Relaxed structures: Pm-3m KMgF3(100) on I-4m2 KGa3(112)

5 cells of KMgF3(100) on 1 of KGa3(112), with [02-1] along [11-1]; the film is strained by −1.1% and −3.4% in the plane and +1.6% along its normal. The learned potential PET-MAD placed the film on the substrate, for up to three pairs of terminations. DFT then relaxed up to 6 Å on each side of the interface, with the rest of the substrate held and the rest of the film rigid, and the same atoms of each slab alone.

The interface (75 F, 54 Ga, 43 K and 25 Mg atoms), relaxed in r2SCAN+rVV10:
197
Lattice="8.5341 0 0 0 8.7393 0 0 0 56" pbc="T T F"
Ga 2.956 5.056 6.572
K 3.104 1.651 7.101
Ga 1.631 7.281 7.142
Ga 0.594 4.917 7.657
K 5.923 4.332 8.021
Ga 3.983 7.158 8.029
Ga 5.933 8.63 8.376
Ga 8.096 7.513 8.527
Ga 2.682 5.317 9.332
K 0.111 2.156 9.364
Ga 1.935 7.783 9.814
Ga 0.244 5.705 10.128
Ga 5.174 1.273 10.274
Ga 3.613 3.447 10.789
K 5.412 6.442 11.231
Ga 2.808 0.905 11.268
Ga 6.074 2.987 11.782
K 8.119 0 12.119
Ga 8.119 4.37 12.119
Ga 1.614 3.032 12.467
Ga 4.866 0.9 13.01
K 2.297 6.554 13.046
Ga 4.153 3.47 13.435
Ga 2.481 1.338 13.922
Ga 7.459 5.708 14.07
Ga 5.787 7.84 14.556
K 7.644 2.185 14.945
Ga 5.075 5.269 14.981
Ga 8.327 7.401 15.525
Ga 1.822 0 15.872
K 1.822 4.37 15.872
Ga 3.852 7.401 16.22
K 4.534 2.185 16.799
Ga 7.103 5.269 16.764
Ga 6.391 7.84 17.189
Ga 4.719 5.708 17.675
Ga 1.163 1.338 17.823
Ga 8.025 3.47 18.31
Ga 7.312 0.9 18.734
K 1.347 6.554 18.699
Ga 2.03 3.032 19.278
K 4.059 0 19.626
Ga 4.059 4.37 19.626
Ga 6.089 3.032 19.974
Ga 0.806 0.9 20.517
K 6.771 6.554 20.553
Ga 0.094 3.47 20.942
Ga 6.956 1.338 21.429
Ga 3.4 5.708 21.576
Ga 1.728 7.84 22.063
K 3.585 2.185 22.452
Ga 1.016 5.269 22.488
Ga 4.267 7.401 23.032
Ga 6.322 8.723 23.423
K 6.337 4.459 23.458
Ga 8.324 7.313 23.767
K 0.442 1.951 24.25
Ga 3.066 5.313 24.22
Ga 2.286 7.835 24.663
Ga 5.698 1.456 25.346
Ga 0.731 5.636 25.267
Ga 3.926 3.532 25.749
Ga 3.165 1.017 25.964
K 5.466 6.824 26.528
Ga 6.316 3.335 26.921
Ga 0.08 3.946 26.932
Ga 2.183 2.812 27.536
Ga 5.075 1.31 27.904
Ga 4.3 3.977 28.452
Ga 2.889 0.542 28.63
K 8.181 0.931 29.117
K 1.582 5.986 29.171
F 0.496 7.7 30.959
F 7.353 2.479 31.098
F 8.256 5.138 31.169
F 6.575 8.623 31.172
F 1.289 1.578 31.344
Mg 5.615 1.596 31.329
F 2.209 4.233 31.251
Mg 3.996 5.045 31.277
F 3.032 6.774 31.261
Mg 2.256 8.586 31.285
Mg 0.514 3.36 31.378
F 5.664 5.995 31.378
Mg 7.341 6.847 31.393
F 3.947 0.702 31.54
F 4.808 3.317 31.502
K 8.215 0.735 33.326
F 5.756 1.573 33.334
K 3.083 2.467 33.3
F 0.477 3.371 33.328
K 6.477 4.223 33.31
F 3.919 5.105 33.327
K 1.42 5.948 33.308
F 7.431 6.881 33.327
K 4.774 7.695 33.294
F 2.138 8.51 33.301
F 3.938 0.722 35.293
F 1.383 1.599 35.315
Mg 5.655 1.591 35.331
Mg 0.525 3.349 35.349
F 4.797 3.339 35.328
F 2.232 4.217 35.334
Mg 3.944 5.09 35.329
F 8.212 5.097 35.334
F 5.659 5.962 35.314
F 3.093 6.841 35.343
Mg 2.231 8.583 35.326
F 6.5 8.579 35.348
F 7.36 2.471 35.361
Mg 7.362 6.843 35.35
F 0.527 7.716 35.369
K 8.211 0.723 37.347
F 5.651 1.597 37.347
K 3.091 2.471 37.347
F 0.53 3.345 37.347
K 6.504 4.219 37.347
F 3.944 5.093 37.347
K 1.384 5.966 37.347
F 7.358 6.84 37.347
K 4.798 7.714 37.347
F 2.237 8.588 37.347
F 3.944 0.723 39.354
F 1.384 1.597 39.354
Mg 5.651 1.597 39.354
F 7.358 2.471 39.354
Mg 0.53 3.345 39.354
F 4.798 3.345 39.354
F 2.237 4.219 39.354
Mg 3.944 5.093 39.354
F 8.211 5.093 39.354
F 5.651 5.966 39.354
F 3.091 6.84 39.354
Mg 7.358 6.84 39.354
F 0.53 7.714 39.354
Mg 2.237 8.588 39.354
F 6.504 8.588 39.354
K 8.211 0.723 41.36
F 5.651 1.597 41.36
K 3.091 2.471 41.36
F 0.53 3.345 41.36
K 6.504 4.219 41.36
F 3.944 5.093 41.36
K 1.384 5.966 41.36
F 7.358 6.84 41.36
K 4.798 7.714 41.36
F 2.237 8.588 41.36
F 3.944 0.723 43.367
F 1.384 1.597 43.367
Mg 5.651 1.597 43.367
F 7.358 2.471 43.367
Mg 0.53 3.345 43.367
F 4.798 3.345 43.367
F 2.237 4.219 43.367
Mg 3.944 5.093 43.367
F 8.211 5.093 43.367
F 5.651 5.966 43.367
F 3.091 6.84 43.367
Mg 7.358 6.84 43.367
F 0.53 7.714 43.367
Mg 2.237 8.588 43.367
F 6.504 8.588 43.367
K 8.208 0.719 45.372
F 5.65 1.596 45.377
K 3.087 2.466 45.372
F 0.529 3.344 45.377
K 6.501 4.214 45.372
F 3.943 5.092 45.377
K 1.381 5.962 45.372
F 7.356 6.84 45.377
K 4.794 7.71 45.372
F 2.236 8.588 45.377
F 3.943 0.722 47.381
F 1.382 1.597 47.383
Mg 5.649 1.597 47.393
F 7.356 2.47 47.381
Mg 0.528 3.345 47.393
F 4.796 3.345 47.383
F 2.236 4.218 47.381
Mg 3.942 5.093 47.393
F 8.21 5.093 47.383
F 5.65 5.966 47.381
F 3.089 6.841 47.383
Mg 7.356 6.84 47.393
F 0.529 7.714 47.381
Mg 2.235 8.588 47.393
F 6.503 8.589 47.383
K 8.212 0.723 49.354
F 5.649 1.597 49.402
K 3.092 2.471 49.354
F 0.529 3.345 49.402
K 6.505 4.219 49.354
F 3.942 5.093 49.402
K 1.385 5.967 49.354
F 7.356 6.841 49.402
K 4.799 7.715 49.354
F 2.236 8.588 49.402

The strained slab of Pm-3m KMgF3(100) alone (75 F, 25 K and 25 Mg atoms), relaxed in r2SCAN+rVV10:
125
Lattice="8.5341 0 0 0 8.7393 0 0 0 32" pbc="T T F"
F 3.95 0.743 6.917
F 7.365 2.491 6.915
F 2.244 4.238 6.912
F 5.658 5.984 6.913
F 0.538 7.732 6.912
F 1.388 1.614 6.968
F 4.802 3.362 6.967
F 8.215 5.11 6.97
F 3.095 6.857 6.968
F 6.508 8.606 6.963
Mg 5.658 1.615 7.064
Mg 0.538 3.363 7.064
Mg 3.951 5.111 7.063
Mg 7.365 6.86 7.063
Mg 2.244 8.606 7.064
K 8.221 0.742 8.968
F 5.658 1.613 9.023
K 3.101 2.486 8.967
F 0.539 3.362 9.023
K 6.514 4.239 8.961
F 3.951 5.111 9.022
K 1.391 5.983 8.968
F 7.364 6.861 9.022
K 4.806 7.733 8.966
F 2.243 8.605 9.023
F 3.952 0.742 11.018
F 1.391 1.614 11.022
Mg 5.66 1.616 11.03
F 7.366 2.49 11.019
Mg 0.539 3.363 11.03
F 4.804 3.361 11.02
F 2.246 4.237 11.02
Mg 3.953 5.111 11.03
F 8.219 5.111 11.018
F 5.66 5.985 11.019
F 3.099 6.859 11.022
Mg 7.367 6.859 11.03
F 0.539 7.732 11.021
Mg 2.246 8.607 11.031
F 6.512 8.607 11.021
K 8.221 0.741 13.034
F 5.661 1.615 13.034
K 3.101 2.489 13.034
F 0.541 3.363 13.034
K 6.514 4.237 13.034
F 3.954 5.111 13.034
K 1.394 5.985 13.034
F 7.368 6.859 13.034
K 4.808 7.733 13.034
F 2.248 8.607 13.034
F 3.954 0.741 15.04
F 1.394 1.615 15.04
Mg 5.661 1.615 15.04
F 7.368 2.489 15.04
Mg 0.541 3.363 15.04
F 4.808 3.363 15.04
F 2.248 4.237 15.04
Mg 3.954 5.111 15.04
F 8.221 5.111 15.04
F 5.661 5.985 15.04
F 3.101 6.859 15.04
Mg 7.368 6.859 15.04
F 0.541 7.733 15.04
Mg 2.248 8.607 15.04
F 6.514 8.607 15.04
K 8.221 0.741 17.047
F 5.661 1.615 17.047
K 3.101 2.489 17.047
F 0.541 3.363 17.047
K 6.514 4.237 17.047
F 3.954 5.111 17.047
K 1.394 5.985 17.047
F 7.368 6.859 17.047
K 4.808 7.733 17.047
F 2.248 8.607 17.047
F 3.954 0.741 19.053
F 1.394 1.615 19.053
Mg 5.661 1.615 19.053
F 7.368 2.489 19.053
Mg 0.541 3.363 19.053
F 4.808 3.363 19.053
F 2.248 4.237 19.053
Mg 3.954 5.111 19.053
F 8.221 5.111 19.053
F 5.661 5.985 19.053
F 3.101 6.859 19.053
Mg 7.368 6.859 19.053
F 0.541 7.733 19.053
Mg 2.248 8.607 19.053
F 6.514 8.607 19.053
K 8.218 0.737 21.058
F 5.66 1.615 21.064
K 3.098 2.485 21.058
F 0.539 3.363 21.064
K 6.511 4.232 21.058
F 3.953 5.11 21.064
K 1.391 5.98 21.058
F 7.367 6.858 21.064
K 4.804 7.728 21.058
F 2.246 8.606 21.064
F 3.953 0.741 23.067
F 1.393 1.615 23.069
Mg 5.659 1.615 23.079
F 7.367 2.488 23.067
Mg 0.539 3.363 23.079
F 4.806 3.363 23.069
F 2.246 4.236 23.067
Mg 3.952 5.111 23.079
F 8.22 5.111 23.069
F 5.66 5.984 23.067
F 3.099 6.859 23.069
Mg 7.366 6.859 23.079
F 0.539 7.732 23.067
Mg 2.245 8.607 23.079
F 6.513 8.607 23.069
K 8.222 0.741 25.04
K 3.102 2.489 25.04
K 6.516 4.237 25.04
K 1.395 5.985 25.04
K 4.809 7.733 25.04
F 5.659 1.615 25.088
F 0.539 3.363 25.088
F 3.953 5.111 25.088
F 7.366 6.859 25.088
F 2.246 8.607 25.088

The interface (75 F, 54 Ga, 43 K and 25 Mg atoms), relaxed in r2SCAN+rVV10:
197
Lattice="8.5341 0 0 0 8.7393 0 0 0 56" pbc="T T F"
Ga 2.956 5.056 6.637
K 3.104 1.651 7.166
Ga 1.631 7.281 7.207
Ga 0.594 4.917 7.722
K 5.923 4.332 8.086
Ga 3.983 7.158 8.093
Ga 5.933 8.63 8.441
Ga 8.096 7.513 8.591
K 0.111 2.156 9.428
Ga 2.682 5.317 9.396
Ga 1.935 7.783 9.878
Ga 0.244 5.705 10.193
Ga 5.174 1.273 10.339
Ga 3.613 3.447 10.854
Ga 2.808 0.905 11.332
K 5.412 6.442 11.296
Ga 6.074 2.987 11.846
K 8.119 0 12.184
Ga 8.119 4.37 12.184
Ga 1.614 3.032 12.532
Ga 4.866 0.9 13.075
K 2.297 6.554 13.111
Ga 4.153 3.47 13.5
Ga 2.481 1.338 13.986
Ga 7.459 5.708 14.134
Ga 5.787 7.84 14.621
K 7.644 2.185 15.01
Ga 5.075 5.269 15.046
Ga 8.327 7.401 15.589
Ga 1.822 0 15.937
K 1.822 4.37 15.937
Ga 3.852 7.401 16.285
Ga 7.103 5.269 16.829
K 4.534 2.185 16.864
Ga 6.391 7.84 17.253
Ga 4.719 5.708 17.74
Ga 1.163 1.338 17.888
Ga 8.025 3.47 18.374
Ga 7.312 0.9 18.799
K 1.347 6.554 18.764
Ga 2.03 3.032 19.343
K 4.059 0 19.691
Ga 4.059 4.37 19.691
Ga 6.089 3.032 20.038
Ga 0.806 0.9 20.582
K 6.771 6.554 20.618
Ga 0.094 3.47 21.007
Ga 6.956 1.338 21.493
Ga 3.4 5.708 21.641
Ga 1.728 7.84 22.128
K 3.585 2.185 22.517
Ga 1.016 5.269 22.553
Ga 4.267 7.401 23.096
K 6.349 4.376 23.439
Ga 6.362 8.669 23.443
Ga 8.38 7.276 23.85
Ga 3.058 5.284 24.284
K 0.423 2.085 24.384
Ga 2.277 7.823 24.746
Ga 5.649 1.35 25.351
Ga 0.692 5.446 25.351
Ga 3.979 3.413 25.638
Ga 3.181 1.042 26.095
K 5.687 6.5 26.269
Ga 6.422 3.094 27.029
Ga 8.409 4.466 27.508
K 8.452 8.627 27.516
Ga 1.795 2.828 27.61
Ga 5.149 0.702 27.815
Ga 4.211 3.103 28.23
K 2.543 6.095 28.728
Ga 2.896 0.752 28.968
K 6.103 1.972 31.204
K 7.754 5.373 31.205
F 1.866 6.276 31.19
F 3.515 1.093 31.251
F 0.102 2.785 31.301
F 5.175 4.609 31.259
K 4.473 7.225 31.349
F 6.97 8.055 31.264
K 0.887 0.217 31.425
K 2.632 3.636 31.357
Mg 5.222 4.563 33.245
Mg 1.819 6.303 33.236
F 2.675 8.054 33.242
F 5.23 0.191 33.259
Mg 3.527 1.066 33.278
F 7.777 1.066 33.318
F 1.813 1.932 33.306
Mg 0.095 2.817 33.269
F 4.372 2.81 33.268
F 6.925 3.692 33.264
F 0.959 4.565 33.259
F 3.519 5.44 33.286
F 6.086 6.309 33.277
F 0.118 7.174 33.258
Mg 6.942 8.053 33.259
K 0.961 0.186 35.292
F 3.527 1.054 35.279
K 6.083 1.942 35.28
F 0.107 2.825 35.281
K 2.668 3.693 35.286
F 5.227 4.558 35.274
K 7.788 5.434 35.274
F 1.815 6.314 35.269
K 4.378 7.174 35.285
F 6.936 8.048 35.277
F 5.23 0.189 37.288
Mg 3.523 1.063 37.288
F 7.79 1.063 37.288
F 1.816 1.937 37.288
Mg 0.109 2.811 37.288
F 4.376 2.811 37.288
F 6.936 3.685 37.288
F 0.963 4.559 37.288
Mg 5.23 4.559 37.288
F 3.523 5.433 37.288
Mg 1.816 6.307 37.288
F 6.083 6.307 37.288
F 0.109 7.181 37.288
F 2.669 8.055 37.288
Mg 6.936 8.055 37.288
K 0.963 0.189 39.294
F 3.523 1.063 39.294
K 6.083 1.937 39.294
F 0.109 2.811 39.294
K 2.669 3.685 39.294
F 5.23 4.559 39.294
K 7.79 5.433 39.294
F 1.816 6.307 39.294
K 4.376 7.181 39.294
F 6.936 8.055 39.294
F 5.23 0.189 41.3
Mg 3.523 1.063 41.3
F 7.79 1.063 41.3
F 1.816 1.937 41.3
Mg 0.109 2.811 41.3
F 4.376 2.811 41.3
F 6.936 3.685 41.3
F 0.963 4.559 41.3
Mg 5.23 4.559 41.3
F 3.523 5.433 41.3
Mg 1.816 6.307 41.3
F 6.083 6.307 41.3
F 0.109 7.181 41.3
F 2.669 8.055 41.3
Mg 6.936 8.055 41.3
K 0.963 0.189 43.307
F 3.523 1.063 43.307
K 6.083 1.937 43.307
F 0.109 2.811 43.307
K 2.669 3.685 43.307
F 5.23 4.559 43.307
K 7.79 5.433 43.307
F 1.816 6.307 43.307
K 4.376 7.181 43.307
F 6.936 8.055 43.307
F 5.229 0.189 45.319
Mg 3.524 1.063 45.311
F 7.787 1.065 45.32
F 1.815 1.937 45.319
Mg 0.11 2.811 45.311
F 4.373 2.812 45.32
F 6.936 3.685 45.319
F 0.96 4.56 45.32
Mg 5.231 4.559 45.311
F 3.522 5.433 45.319
Mg 1.817 6.306 45.311
F 6.08 6.308 45.32
F 0.108 7.18 45.319
F 2.667 8.056 45.32
Mg 6.937 8.054 45.311
F 3.522 1.064 47.316
F 0.108 2.812 47.316
F 5.229 4.559 47.316
F 1.815 6.307 47.316
F 6.936 8.055 47.316
K 0.962 0.19 47.367
K 6.082 1.938 47.367
K 2.669 3.686 47.367
K 7.789 5.434 47.367
K 4.375 7.182 47.367
Mg 3.52 1.063 49.275
Mg 0.106 2.811 49.275
Mg 5.227 4.559 49.275
Mg 1.813 6.307 49.275
Mg 6.933 8.055 49.275
F 5.226 0.189 49.421
F 7.783 1.065 49.366
F 1.813 1.937 49.421
F 4.37 2.813 49.366
F 6.933 3.684 49.421
F 0.956 4.561 49.366
F 3.52 5.432 49.421
F 6.076 6.309 49.366
F 0.106 7.18 49.421
F 2.663 8.057 49.366

The strained slab of Pm-3m KMgF3(100) alone (75 F, 25 K and 25 Mg atoms), relaxed in r2SCAN+rVV10:
125
Lattice="8.5341 0 0 0 8.7393 0 0 0 32" pbc="T T F"
F 3.529 1.057 6.917
F 0.115 2.806 6.917
F 5.235 4.554 6.917
F 1.822 6.302 6.918
F 6.943 8.049 6.917
K 0.97 0.183 6.969
K 6.09 1.93 6.97
K 2.676 3.681 6.97
K 7.796 5.427 6.97
K 4.382 7.177 6.97
F 5.236 0.183 8.936
Mg 3.529 1.058 8.915
F 7.795 1.058 8.934
F 1.822 1.931 8.935
Mg 0.116 2.805 8.915
F 4.382 2.805 8.934
F 6.943 3.679 8.935
F 0.969 4.553 8.934
Mg 5.236 4.553 8.915
F 3.529 5.427 8.937
Mg 1.822 6.301 8.916
F 6.089 6.301 8.935
F 0.116 7.175 8.936
F 2.675 8.049 8.934
Mg 6.943 8.049 8.916
K 0.969 0.184 10.945
F 3.53 1.058 10.937
K 6.09 1.932 10.945
F 0.116 2.805 10.937
K 2.676 3.68 10.944
F 5.237 4.553 10.937
K 7.796 5.426 10.945
F 1.823 6.301 10.938
K 4.383 7.175 10.945
F 6.943 8.049 10.938
F 5.237 0.183 12.95
Mg 3.531 1.057 12.95
F 7.798 1.057 12.95
F 1.824 1.931 12.95
Mg 0.117 2.805 12.95
F 4.384 2.805 12.95
F 6.944 3.679 12.95
F 0.97 4.553 12.95
Mg 5.237 4.553 12.95
F 3.531 5.427 12.95
Mg 1.824 6.301 12.95
F 6.091 6.301 12.95
F 0.117 7.174 12.95
F 2.677 8.048 12.95
Mg 6.944 8.048 12.95
K 0.97 0.183 14.956
F 3.531 1.057 14.956
K 6.091 1.931 14.956
F 0.117 2.805 14.956
K 2.677 3.679 14.956
F 5.237 4.553 14.956
K 7.798 5.427 14.956
F 1.824 6.301 14.956
K 4.384 7.174 14.956
F 6.944 8.048 14.956
F 5.237 0.183 16.963
Mg 3.531 1.057 16.963
F 7.798 1.057 16.963
F 1.824 1.931 16.963
Mg 0.117 2.805 16.963
F 4.384 2.805 16.963
F 6.944 3.679 16.963
F 0.97 4.553 16.963
Mg 5.237 4.553 16.963
F 3.531 5.427 16.963
Mg 1.824 6.301 16.963
F 6.091 6.301 16.963
F 0.117 7.174 16.963
F 2.677 8.048 16.963
Mg 6.944 8.048 16.963
K 0.97 0.183 18.969
F 3.531 1.057 18.969
K 6.091 1.931 18.969
F 0.117 2.805 18.969
K 2.677 3.679 18.969
F 5.237 4.553 18.969
K 7.798 5.427 18.969
F 1.824 6.301 18.969
K 4.384 7.174 18.969
F 6.944 8.048 18.969
F 5.236 0.183 20.982
Mg 3.531 1.056 20.973
F 7.795 1.058 20.982
F 1.823 1.93 20.982
Mg 0.118 2.804 20.973
F 4.381 2.806 20.982
F 6.943 3.678 20.982
F 0.968 4.554 20.982
Mg 5.238 4.552 20.973
F 3.53 5.426 20.982
Mg 1.825 6.3 20.973
F 6.088 6.302 20.982
F 0.116 7.174 20.982
F 2.674 8.05 20.982
Mg 6.945 8.048 20.973
K 0.97 0.184 23.029
F 3.53 1.057 22.979
K 6.09 1.932 23.029
F 0.116 2.805 22.979
K 2.676 3.68 23.029
F 5.237 4.553 22.979
K 7.797 5.428 23.029
F 1.823 6.301 22.979
K 4.383 7.176 23.029
F 6.943 8.049 22.979
Mg 3.527 1.057 24.937
Mg 0.114 2.805 24.937
Mg 5.234 4.553 24.937
Mg 1.821 6.301 24.937
Mg 6.941 8.048 24.937
F 7.791 1.059 25.028
F 4.377 2.807 25.028
F 0.964 4.555 25.028
F 6.084 6.303 25.028
F 2.67 8.051 25.028
F 5.234 0.182 25.084
F 1.821 1.93 25.084
F 6.941 3.678 25.084
F 3.527 5.426 25.084
F 0.114 7.174 25.084
